Relaxed point defects in LaAgNi (Pnma)

Each is one defect in a periodic cell, named by the atoms that it adds and removes. Nearby atoms may have rearranged, and its site needn't be the most stable one. Unless it was free, the lattice is the bulk crystal's, which may come from another functional.

One La vacancy (Ag16La15Ni16), relaxed in r2SCAN:
47
Lattice="-7.1019 -8.203 0 7.1019 0 8.521 14.2038 16.406 17.0419" pbc="T T T"
Ag -6.168 -7.178 0.491
La -3.833 -5.181 1.516
La -0.28 -0.967 2.842
Ni 1.912 1.025 3.055
Ag -2.614 -3.134 3.734
Ag 2.561 -0.996 4.722
Ni -1.779 -5.154 5.382
La 0.303 -3.143 5.839
La 3.7 1.025 6.884
Ni 1.806 -1.102 7.402
Ag 6.252 7.177 7.955
Ag 6.138 3.026 8.069
Ag 0.939 1.025 8.839
Ag 0.937 -3.162 9.012
Ni 5.361 5.137 9.612
Ni 5.339 1.025 9.677
La 3.27 -1.061 10.041
La 3.27 3.112 10.041
La 6.828 7.183 11.153
La 6.822 3.018 11.363
Ni 8.867 9.228 11.562
Ni 8.862 5.101 11.661
Ag 4.428 1.025 12.258
Ag 4.488 5.184 12.255
Ag 9.663 3.047 13.243
Ag 9.712 7.188 13.215
Ni 5.26 -1.177 13.892
Ni 5.26 3.228 13.892
La 7.405 5.194 14.36
La 10.953 5.128 15.438
La 11.186 9.228 15.381
Ni 8.908 3.153 15.923
Ni 8.91 7.239 15.891
Ag 13.354 11.28 16.476
Ag 8.039 5.213 17.533
Ni 12.486 9.228 18.107
Ni 12.463 13.32 18.133
La 10.371 7.231 18.558
La 13.929 11.273 19.674
Ni 15.964 13.356 20.182
Ag 11.637 9.228 20.814
Ag 16.814 11.269 21.736
Ni 12.425 7.205 22.424
La 14.53 9.228 22.882
La 18.055 13.329 23.959
Ni 16.012 11.218 24.412
Ag 20.341 15.431 25.111
